Relaxed structures from a DFT study of Zn on Hf's site near the interface of amorphous HfO2 on amorphous In3GaZn2O8

They can include metastable forms and reference structures, such as a clean host or a free molecule. Learned potentials proposed many of the starting structures, and made any amorphous part.

A periodic cell (Ga10Hf39In30O160Zn21, charge -2), relaxed in HSE06:
260
Lattice="11 0 0 0 11 0 0 0 26.6804" pbc="T T T"
O 5.203 3.342 0.032
In 1.675 9.248 0.247
O 4.265 5.848 0.341
O 5.009 10.992 0.534
O 3.428 8.313 0.744
Ga 0.839 4.069 0.758
In 9.608 1.825 0.94
O 10.475 5.373 0.891
Zn 4.955 1.797 1.132
O 0.379 7.781 1.113
O 7.034 5.365 1.39
Zn 6.905 7.424 1.394
O 7.392 9.633 1.466
O 8.861 7.363 1.662
In 9.583 9.398 1.787
O 0.574 2.603 1.941
O 0.673 10.205 1.904
In 1.846 0.933 1.977
Zn 5.742 4.101 1.991
O 1.909 5.063 1.981
In 4.829 9.503 1.969
In 3.617 6.551 2.134
Zn 7.183 0.43 2.188
In 8.855 5.248 2.352
Ga 0.687 6.452 2.381
O 9.213 0.405 2.472
O 3.499 2.124 2.48
O 6.399 2.267 2.462
O 9.133 3.196 2.784
O 5.357 7.623 2.768
O 3.082 10.395 2.953
Zn 3.028 3.827 3.285
O 4.623 5.004 3.337
O 2.059 7.342 3.292
O 5.749 10.704 3.538
O 10.481 5.925 3.654
In 1.491 9.241 3.696
Zn 4.188 0.822 3.866
Zn 7.639 2.452 3.927
O 10.236 9.112 3.901
In 10.981 3.376 3.994
O 0.637 1.282 4.311
O 7.901 5.626 4.263
In 9.899 0.142 4.506
In 5.776 6.512 4.605
In 9.208 7.387 4.632
O 1.845 3.975 4.773
O 7.967 0.683 4.938
O 7.249 8.081 4.873
In 6.606 9.927 5.298
O 3.45 1.304 5.529
O 7.059 3.09 5.692
O 9.81 3.681 5.659
O 3.814 6.882 5.652
O 1.821 9.285 5.748
Ga 8.094 4.64 5.858
In 2.591 5.249 6.223
In 1.503 1.096 6.251
O 6.299 5.502 6.348
O 4.716 9.697 6.321
O 10.615 0.016 6.524
O 9.885 7.88 6.531
Ga 3.334 8.446 6.497
Ga 4.242 0.388 6.931
In 7.613 1.412 6.939
Zn 5.503 3.589 6.883
Zn 0.277 9.152 6.959
O 7.41 10.348 7.195
O 5.554 1.561 7.407
O 3.827 4.253 7.503
O 8.791 5.28 7.473
O 1.014 5.487 7.492
In 10.568 3.949 7.672
O 2.715 0.265 7.923
O 0.837 2.223 7.922
Ga 9.142 7.017 7.931
O 9.063 2.289 8.07
Zn 6.361 6.044 8.165
O 2.814 8.089 8.236
In 10.291 0.562 8.572
O 7.537 7.54 8.734
O 6.33 4.071 8.819
O 0.461 9.743 8.85
Zn 1.474 6.707 8.975
In 7.025 9.644 9.082
O 10.406 6.997 9.277
Zn 5.426 1.315 9.425
Zn 2.124 1.907 9.361
In 2.603 9.761 9.526
In 4.302 4.456 9.55
O 5.02 10.385 9.569
O 7.292 1.251 9.742
O 9.028 10.033 9.731
In 8.02 3.346 9.756
O 10.034 4.212 9.793
O 5.27 6.407 9.828
O 3.979 2.444 9.885
O 2.655 5.642 10.246
Ga 10.494 8.785 10.252
O 10.421 1.186 10.525
O 2.306 0.427 10.742
O 1.317 8.028 10.699
Ga 9.802 5.887 10.774
In 7.005 7.038 10.998
In 3.776 7.16 11.142
O 6.641 9.056 11.147
O 1.649 2.955 11.178
O 8.014 5.255 11.166
In 8.522 0.57 11.262
O 9.17 7.652 11.311
O 3.575 9.132 11.514
Ga 5.165 10.12 11.544
In 10.612 3.015 11.601
O 8.514 2.698 11.779
Zn 0.759 0.378 11.867
In 3.558 1.913 11.923
O 4.048 4.063 12.104
In 2.029 4.77 12.113
O 10.8 9.677 12.076
O 5.421 0.884 12.206
O 10.871 5.218 12.164
O 5.407 6.743 12.538
In 1.322 8.313 12.777
Zn 8.07 4.209 12.929
O 8.064 10.677 13.029
O 2.61 6.591 13.134
In 9.125 8.782 13.08
O 10.839 1.518 13.167
Ga 4.979 5.091 13.276
O 2.626 1.018 13.564
O 5.22 9.863 13.651
O 6.405 4.107 13.798
O 10.703 7.48 13.848
O 1.235 3.928 13.952
O 7.74 7.664 14.027
Zn 5.893 8.054 13.975
Hf 6.362 0.44 14.228
Zn 3.395 10.382 14.343
O 9.213 4.584 14.443
Hf 10.977 5.573 14.394
O 2.259 8.777 14.613
Zn 9.801 0.75 14.725
Hf 1.21 2.029 14.725
O 4.331 5.321 15.003
O 5.229 1.955 15.091
Hf 3.145 7.019 15.341
O 8.073 0.494 15.386
O 0.517 10.971 15.381
Zn 8.296 6.727 15.577
O 4.907 8.002 15.65
O 10.456 2.446 15.673
Hf 5.86 3.931 15.791
O 1.498 5.936 15.803
O 5.851 10.793 16.167
O 2.476 2.418 16.258
O 10.018 5.955 16.27
O 3.133 10.761 16.276
O 7.513 2.845 16.393
O 6.956 5.498 16.407
Hf 9.298 3.882 16.509
Hf 1.39 9.759 16.692
Hf 4.366 1.251 16.87
O 7.653 8.037 16.963
O 2.525 7.874 17.224
Hf 5.823 8.968 17.184
Hf 7.819 0.97 17.337
O 4.725 3.397 17.34
O 10.826 8.335 17.334
O 0.152 4.092 17.616
Hf 0.681 6.457 17.667
O 9.5 10.765 17.652
Hf 2.017 3.34 17.962
O 5.993 1.304 18.348
O 9.256 2.149 18.271
O 8.609 4.69 18.272
Hf 9.058 8.853 18.303
Hf 7.085 6.082 18.384
O 5.317 7.437 18.414
O 4.5 9.936 18.525
O 7.236 10.064 18.489
O 1.322 10.678 18.47
O 3.414 1.908 18.693
O 2.232 5.219 18.685
Hf 10.507 0.617 19.244
O 0.97 2.1 19.157
O 5.945 4.881 19.33
O 10.756 5.873 19.409
O 8.335 7.313 19.396
Hf 3.618 8.17 19.389
Hf 5.298 3.039 19.484
Hf 10.006 3.788 19.541
O 1.509 7.758 19.656
O 10.044 9.565 19.953
Hf 5.912 10.684 20.026
Hf 2.532 0.681 20.087
O 6.873 2.597 20.567
Hf 1.473 5.815 20.634
O 4.577 1.044 20.743
O 9.867 1.98 20.724
O 3.582 6.616 20.686
O 2.724 9.705 20.737
O 8.852 4.635 20.924
O 5.074 9.026 20.9
O 0.669 0.205 21.006
O 0.593 3.967 20.998
Zn 9.307 6.546 20.968
O 4.273 3.69 21.157
Hf 0.689 9.048 21.161
O 7.349 10.607 21.356
O 2.362 1.891 21.745
O 0.147 7.034 21.826
Hf 0.384 2.143 22.064
Hf 7.562 3.656 22.083
Hf 4.327 5.48 22.224
O 8.119 7.548 22.18
O 6.317 5.286 22.312
O 2.212 5.622 22.543
Hf 3.896 9.131 22.589
Hf 8.228 9.463 22.635
Hf 4.213 2.151 22.667
O 1.964 8.573 22.823
O 10.245 9.43 22.784
O 4.233 0.019 23.126
O 6.229 2.42 23.335
O 8.946 2.552 23.336
O 4.794 7.382 23.296
O 8.487 5.106 23.466
O 0.646 0.663 23.741
O 4.025 4.034 23.656
Hf 7.167 6.619 23.743
O 0.495 3.223 23.818
Hf 1.271 6.876 23.765
O 7.21 8.705 24.234
O 8.611 10.883 24.259
O 3.27 1.817 24.597
Hf 9.77 4.084 24.571
Hf 7.57 1.685 24.685
Hf 10.511 10.255 24.671
O 10.809 5.922 24.843
O 3.685 9.201 24.853
O 6.129 0.222 24.972
O 5.678 5.761 25.015
O 2.755 6.316 25.025
O 0.559 8.501 25.232
Hf 4.131 0.092 25.265
Hf 1.224 1.869 25.282
Hf 3.87 4.385 25.626
O 8.25 6.48 25.611
Hf 4.432 7.403 25.591
O 8.12 3.404 25.663
Hf 7.294 9.865 26.043
O 10.856 0.558 26.198
O 10.655 3.076 26.228
Zn 6.982 4.871 26.199
O 9.299 9.162 26.236
O 2.18 3.526 26.287
Hf 9.981 7.11 26.348
O 2.375 0.309 26.525
O 5.989 8.32 26.543
O 7.948 0.894 26.66

A periodic cell (Ga20Hf79In60O320Zn41), relaxed in HSE06:
520
Lattice="11 11 0 -11 11 0 0 0 26.6804" pbc="T T T"
In 1.719 20.212 0.227
O 4.331 5.749 0.323
In 1.716 9.22 0.271
O 4.329 16.783 0.322
O -5.983 11.037 0.548
O 5.051 11.01 0.527
O -7.519 8.286 0.719
O 3.482 8.268 0.71
Ga 0.834 15.062 0.74
Ga 0.828 4.055 0.756
O -0.533 16.341 0.843
In -1.36 1.805 0.948
O -0.495 5.373 0.924
In -1.344 12.794 0.972
O 0.428 18.717 1.044
O 0.412 7.763 1.119
Zn -5.953 12.896 1.116
Zn 5.059 12.868 1.098
O -3.967 5.297 1.425
Zn -4.101 7.381 1.426
Zn 6.901 7.394 1.425
O -3.97 16.303 1.401
O -3.575 9.647 1.475
O 7.453 9.652 1.455
O -2.141 18.32 1.462
O -2.144 7.338 1.571
In -1.395 9.378 1.801
In -1.392 20.377 1.757
O 0.597 2.559 1.906
O 0.698 10.196 1.902
In -9.102 11.913 1.913
In 1.903 11.923 1.936
O 0.601 13.571 1.897
O 0.693 21.165 1.867
O 1.934 5.046 1.97
In -6.155 9.516 1.961
In 4.842 9.507 1.954
O 1.922 16.055 1.956
In 3.656 6.511 2.098
In 3.659 17.524 2.101
Zn -3.794 11.41 2.268
Zn 7.217 11.398 2.282
In -2.103 16.258 2.321
In -2.107 5.259 2.362
Ga 0.73 6.442 2.408
O -7.455 13.141 2.437
O 3.555 13.138 2.436
Zn -5.052 15.142 2.45
Zn 5.921 15.117 2.413
Ga 0.737 17.458 2.382
O -1.771 11.392 2.493
O 9.238 11.394 2.475
O -4.553 13.293 2.502
O 6.442 13.271 2.506
O -1.827 3.198 2.778
O -5.627 7.623 2.762
O 5.376 7.615 2.752
O -1.822 14.199 2.769
O -7.904 10.403 2.928
O 3.108 10.393 2.927
Zn 3.019 3.807 3.275
O 2.118 7.347 3.263
Zn 3.022 14.81 3.269
O 2.109 18.358 3.252
O 4.602 5.032 3.444
O 4.599 16.03 3.429
O -5.24 10.711 3.544
O 5.766 10.692 3.538
O -0.523 16.985 3.613
O -0.515 5.975 3.662
In 1.52 9.236 3.699
In 1.513 20.246 3.691
O -0.753 9.092 3.89
Zn -6.809 11.836 3.853
Zn 4.207 11.831 3.85
O -0.766 20.078 3.858
In -0.003 3.323 4.007
Zn -3.239 13.43 3.967
Zn 7.753 13.431 3.969
In 0 14.341 4.002
O -3.112 5.628 4.247
O -3.108 16.625 4.221
O 0.645 1.255 4.311
O 0.647 12.278 4.312
In -1.073 11.11 4.531
In 9.919 11.097 4.518
In -5.247 6.578 4.663
In 5.746 6.583 4.663
In -1.784 7.386 4.675
In -1.783 18.379 4.672
O 1.838 3.982 4.757
O 1.843 14.996 4.75
O -3.741 8.102 4.873
O 7.261 8.097 4.862
O -3.004 11.681 4.95
O 7.991 11.671 4.944
In -4.388 9.944 5.322
In 6.611 9.935 5.324
O -7.551 12.305 5.514
O 3.454 12.305 5.507
O -1.202 3.671 5.643
O -1.198 14.688 5.635
O 3.81 6.905 5.676
O -9.182 9.294 5.74
O 1.82 9.288 5.746
O -3.938 14.1 5.677
O 7.058 14.092 5.685
O 3.809 17.907 5.67
Ga -2.913 15.658 5.844
Ga -2.916 4.649 5.855
In 2.584 5.254 6.217
In 2.59 16.256 6.222
O -6.282 9.707 6.322
O 4.717 9.706 6.321
In -9.493 12.084 6.259
In 1.511 12.104 6.26
O -4.683 16.522 6.346
O -4.694 5.514 6.354
Ga -7.672 8.469 6.515
Ga 3.328 8.466 6.52
O -0.37 11.018 6.536
O 10.619 11.004 6.531
O -1.111 18.902 6.548
O -1.118 7.91 6.555
Ga -6.756 11.402 6.925
Ga 4.242 11.401 6.922
Zn -5.495 14.601 6.873
Zn 5.5 14.596 6.889
Zn 0.292 9.159 6.985
In -3.388 12.432 6.956
In 7.608 12.421 6.955
Zn 0.298 20.152 6.988
O -3.584 10.368 7.206
O 7.41 10.358 7.208
O -5.447 12.579 7.399
O 5.549 12.573 7.405
O -2.194 16.302 7.447
O 3.83 4.265 7.487
O -2.195 5.294 7.453
O 1.011 5.493 7.489
O 3.825 15.266 7.502
O 1.007 16.498 7.482
In -0.436 3.953 7.666
In -0.439 14.961 7.668
O 0.834 2.225 7.918
Ga -1.862 7.025 7.943
O -8.279 11.268 7.92
O 2.716 11.275 7.914
O 0.836 13.239 7.922
Ga -1.853 18.029 7.947
O -1.936 2.298 8.072
O -1.931 13.309 8.071
Zn -4.651 6.051 8.175
Zn -4.629 17.053 8.17
O 2.791 19.107 8.245
O 2.8 8.107 8.252
In -0.713 11.576 8.579
In 10.287 11.566 8.574
O -3.472 7.546 8.739
O 7.538 7.548 8.742
O -4.669 15.088 8.807
O 6.322 15.083 8.818
O 0.459 9.76 8.87
O 0.461 20.754 8.872
Zn 1.462 6.712 8.979
Zn 1.462 17.71 8.979
In -3.973 9.651 9.088
In 7.018 9.652 9.094
O -0.6 7.01 9.287
O -0.592 18.008 9.294
Zn -5.578 12.334 9.417
Zn 5.412 12.327 9.427
Zn -8.881 12.926 9.364
Zn 2.118 12.931 9.364
In 4.299 4.471 9.532
In -8.402 9.776 9.539
In 2.596 9.784 9.533
O -5.97 10.403 9.571
O 5.002 10.394 9.576
In 4.289 15.471 9.554
O -1.978 10.049 9.741
O 9.023 10.036 9.741
O -3.713 12.285 9.742
O 7.281 12.254 9.733
In -2.989 3.354 9.752
O -0.976 4.226 9.79
O -5.747 6.421 9.832
O 5.264 6.419 9.824
In -2.989 14.368 9.767
O -0.977 15.235 9.797
O -7.022 13.463 9.887
O 3.97 13.459 9.89
O 2.657 5.652 10.25
Ga -0.511 8.796 10.263
O 2.64 16.658 10.257
Ga -0.511 19.793 10.27
O -0.584 1.188 10.526
O -0.591 12.202 10.531
O 1.308 8.027 10.711
O -8.696 11.445 10.746
O 2.298 11.449 10.747
O 1.308 19.038 10.732
Ga -1.207 5.899 10.778
Ga -1.209 16.9 10.793
In -4.006 7.05 10.987
In 6.992 7.044 11.002
In 3.771 7.181 11.124
In 3.761 18.18 11.147
O 1.643 2.967 11.178
O -2.997 5.267 11.165
O -4.352 9.071 11.162
O 6.617 9.057 11.153
O 1.637 13.973 11.193
O -3 16.265 11.18
O -1.842 7.662 11.323
In -2.494 11.591 11.262
In 8.513 11.577 11.256
O -1.839 18.661 11.325
O 3.552 9.144 11.534
O -7.421 9.152 11.516
Ga -5.833 10.134 11.536
Ga 5.145 10.131 11.54
In -0.394 3.024 11.58
In -0.401 14.033 11.588
O -2.492 2.702 11.773
O -2.493 13.717 11.799
Zn -10.251 11.376 11.859
Zn 0.744 11.392 11.862
In -7.441 12.924 11.92
In 3.54 12.93 11.929
O 4.035 4.064 12.138
In 2.028 4.782 12.108
O -0.207 9.692 12.086
O 4.028 15.077 12.11
In 2.01 15.793 12.125
O -0.218 20.683 12.111
O -0.13 5.23 12.164
O -5.576 11.891 12.224
O 5.404 11.894 12.213
O -0.154 16.223 12.197
O 5.378 6.748 12.541
O -5.596 6.753 12.543
In 1.317 8.326 12.781
In 1.283 19.301 12.809
Zn -2.953 4.213 12.908
Zn -2.938 15.228 12.945
O -2.941 10.712 13.043
O 8.031 10.681 13.018
In -1.884 8.803 13.08
In -1.901 19.786 13.091
O -0.165 1.529 13.161
O 2.585 6.598 13.183
O -0.176 12.536 13.172
O 2.605 17.609 13.163
Ga 4.963 5.103 13.295
Ga 4.968 16.102 13.269
O -8.369 12.023 13.565
O 2.603 12.036 13.578
O -5.792 9.866 13.665
O 5.191 9.872 13.655
O -4.603 15.129 13.831
O 6.39 15.112 13.801
O -0.306 7.497 13.854
O -0.327 18.467 13.898
O 1.241 3.946 13.954
Zn -5.127 8.058 13.972
Zn 5.866 8.066 13.964
O 1.228 14.958 13.971
O -3.29 18.674 14.038
O -3.269 7.756 14.101
Hf -4.636 11.43 14.218
Hf 6.348 11.442 14.196
Zn -7.62 10.374 14.318
Zn 3.365 10.391 14.334
O -1.8 4.609 14.415
Hf -0.024 5.59 14.368
Hf -0.057 16.56 14.439
O -1.864 15.667 14.504
O -8.771 8.781 14.65
Hf 1.209 2.046 14.689
O 2.214 8.798 14.653
Zn -1.231 11.813 14.708
Zn 9.8 11.765 14.714
Hf 1.178 13.059 14.714
O 4.346 5.337 15.044
O 4.313 16.315 15.004
O -5.754 12.961 15.122
O 5.206 12.959 15.091
Hf 3.127 7.024 15.344
Hf 3.134 18.009 15.347
O -10.485 10.987 15.379
O 0.474 11.025 15.43
O -2.929 11.508 15.408
O 8.067 11.509 15.364
Zn -2.707 6.739 15.578
Zn -2.708 17.699 15.552
O -0.537 2.467 15.669
O -6.101 7.987 15.665
O 4.883 8.011 15.653
O -0.588 13.554 15.655
O 1.488 5.933 15.821
Hf -5.15 14.924 15.801
Hf 5.821 14.928 15.776
O 1.483 16.933 15.849
O -0.986 5.973 16.247
O -5.132 10.776 16.18
O 5.848 10.794 16.155
O -8.511 13.405 16.233
O 2.457 13.41 16.247
O -7.854 10.745 16.27
O 3.11 10.748 16.291
Hf -1.732 3.889 16.437
O -4.058 5.486 16.389
O 7.487 13.851 16.384
O -0.997 16.946 16.367
O -3.515 13.832 16.472
O -3.938 16.411 16.486
Hf -1.763 14.905 16.593
Hf -9.61 9.769 16.661
Hf 1.361 9.778 16.681
Hf 4.344 12.241 16.84
O 7.639 8.028 16.945
Hf -6.644 12.229 16.853
O -3.344 7.966 17.067
Hf -5.178 8.947 17.19
Hf 5.819 8.97 17.167
O 2.489 7.857 17.263
Hf -3.197 11.948 17.346
Hf 7.794 11.965 17.302
O 4.661 14.418 17.345
O 2.531 18.864 17.252
O -0.159 19.349 17.327
O -0.199 8.32 17.38
O -6.312 14.436 17.37
O 0.152 4.147 17.596
Hf 0.65 6.442 17.64
O 9.491 10.761 17.616
O -1.516 10.721 17.694
O 0.139 15.079 17.675
Hf 0.694 17.489 17.692
Hf 2.03 3.342 17.913
Hf 2.048 14.348 17.938
O -1.751 2.13 18.234
O -2.352 4.696 18.211
Hf -1.95 19.863 18.248
O -5.045 12.286 18.336
O 5.948 12.3 18.307
O -1.706 13.122 18.259
Hf -3.912 6.047 18.355
O -5.675 7.408 18.427
O 5.326 7.421 18.411
Hf -1.949 8.838 18.355
Hf -3.936 17.082 18.42
O -6.492 9.912 18.52
O 4.5 9.92 18.518
O -3.768 10.043 18.526
O 7.233 10.078 18.477
O -9.681 10.722 18.451
O 1.283 10.706 18.482
O -2.391 15.637 18.521
O 2.19 5.212 18.708
O -7.618 12.914 18.683
O 3.376 12.906 18.686
O 2.229 16.213 18.706
O 0.911 2.169 19.12
Hf -0.5 0.592 19.211
Hf -0.506 11.619 19.243
O 0.925 13.156 19.172
O 5.991 15.829 19.334
Hf -0.936 3.707 19.427
Hf -7.375 8.16 19.372
Hf 3.628 8.173 19.38
Hf -5.734 14.029 19.438
Hf 5.258 14.012 19.445
O -5.046 15.875 19.41
O -2.662 18.325 19.364
O -0.305 5.909 19.505
O -2.643 7.218 19.504
Hf -0.838 14.764 19.522
O -0.245 16.865 19.471
O 1.517 18.747 19.661
O 1.512 7.752 19.751
O -0.942 20.54 19.919
O -0.974 9.516 20.012
Hf -5.099 10.687 20.033
Hf 5.912 10.707 20.009
Hf -8.491 11.684 20.076
Hf 2.514 11.693 20.092
O -4.075 13.528 20.451
O 6.844 13.453 20.505
Hf 1.535 5.809 20.628
O 3.632 6.582 20.645
O -1.161 1.967 20.688
O -2.277 4.524 20.724
O -8.271 9.719 20.719
O 2.724 9.734 20.744
O 4.539 12.043 20.721
O -6.447 12.054 20.728
Hf 1.527 16.825 20.655
O 3.623 17.609 20.681
O -1.164 13.05 20.75
O -5.912 9.038 20.905
O 5.078 9.033 20.882
Zn -1.576 17.745 20.872
O 0.496 4.017 21.03
O -10.345 11.216 20.984
O 0.635 11.217 21.012
O 0.597 14.993 21.049
Hf -1.688 6.361 21.137
O -6.685 14.667 21.148
Hf 0.717 9.097 21.195
O 4.317 14.691 21.154
Hf 0.711 20.068 21.162
O 7.333 10.613 21.359
O -3.668 10.665 21.395
O -2.094 15.829 21.447
O -8.689 12.934 21.711
O 2.339 12.91 21.736
O 0.204 18.059 21.841
O 0.12 6.997 21.886
Hf -3.49 3.495 21.991
Hf 0.321 2.157 22.064
O -2.951 7.616 22.103
Hf 0.37 13.158 22.094
Hf -3.547 14.398 22.061
O -2.896 18.576 22.106
Hf 4.395 5.472 22.195
Hf 4.399 16.49 22.225
O -4.579 5.205 22.392
O -4.593 16.137 22.424
O 2.277 5.639 22.522
O 2.287 16.627 22.542
Hf -7.08 9.139 22.596
Hf 3.934 9.125 22.584
Hf 8.219 9.475 22.63
Hf -2.783 9.528 22.669
Hf -6.867 13.133 22.654
Hf 4.189 13.142 22.655
O 1.991 8.557 22.816
O -0.77 9.407 22.801
O 1.992 19.608 22.829
O -0.762 20.433 22.759
O -2.063 16.147 22.865
O -2.131 5.362 23.073
O -6.782 11.037 23.126
O 4.228 11.019 23.11
O 4.873 7.34 23.226
O 6.223 13.351 23.249
O -2.079 2.613 23.265
O -6.173 7.378 23.275
O -4.805 13.323 23.276
O -2.117 13.557 23.353
O 4.042 4.042 23.625
O 4.062 15.038 23.639
O 0.597 0.688 23.704
O 0.627 11.652 23.731
Hf -3.769 17.606 23.671
O 0.436 3.255 23.813
Hf -3.731 6.577 23.799
Hf 1.364 6.866 23.816
O 0.449 14.221 23.828
Hf 1.342 17.878 23.766
O 7.242 8.64 24.241
O 8.615 10.886 24.241
O -3.7 8.632 24.27
O -2.38 10.889 24.281
Hf -1.274 4.214 24.545
O -7.796 12.823 24.565
O 3.236 12.804 24.564
Hf -1.256 15.161 24.614
Hf -0.474 10.234 24.696
Hf -3.459 12.674 24.734
Hf 7.564 12.685 24.656
Hf -0.484 21.244 24.651
O 3.797 9.173 24.821
O -0.046 5.905 24.91
O -7.241 9.209 24.855
O 6.145 11.203 24.942
O -0.007 16.858 24.882
O -5.232 5.801 25.007
O 5.79 5.818 25.019
O 2.838 6.304 25.02
O -4.855 11.167 24.967
O 2.824 17.322 25.019
Hf 1.161 1.897 25.249
O 0.609 8.498 25.237
O -2.466 17.127 25.186
O 0.575 19.485 25.209
Hf -6.868 11.119 25.275
Hf 4.146 11.093 25.254
Hf 1.203 12.864 25.265
O -2.96 3.495 25.466
O -2.568 6.228 25.479
Hf 3.838 4.325 25.589
Hf -6.508 7.391 25.579
Hf 4.524 7.372 25.589
O -2.947 14.476 25.551
Hf 3.845 15.352 25.599
Hf -3.684 9.855 26.076
Hf 7.309 9.883 26.05
O -0.158 0.558 26.172
O -0.408 3.114 26.205
O -1.682 9.128 26.227
O -0.131 11.544 26.206
O -0.395 14.071 26.19
O -1.702 20.114 26.169
O 2.157 3.506 26.277
Zn -4.232 4.673 26.3
O 2.165 14.503 26.271
Zn -4.267 15.657 26.287
Hf -0.954 18.085 26.295
Hf -0.964 7.09 26.367
O -5.739 14.16 26.371
O 5.253 14.215 26.438
O -8.632 11.278 26.496
O 2.395 11.268 26.502
O -4.948 8.292 26.557
O 6.055 8.305 26.562
O 7.964 11.95 26.619
O -3.035 11.932 26.664
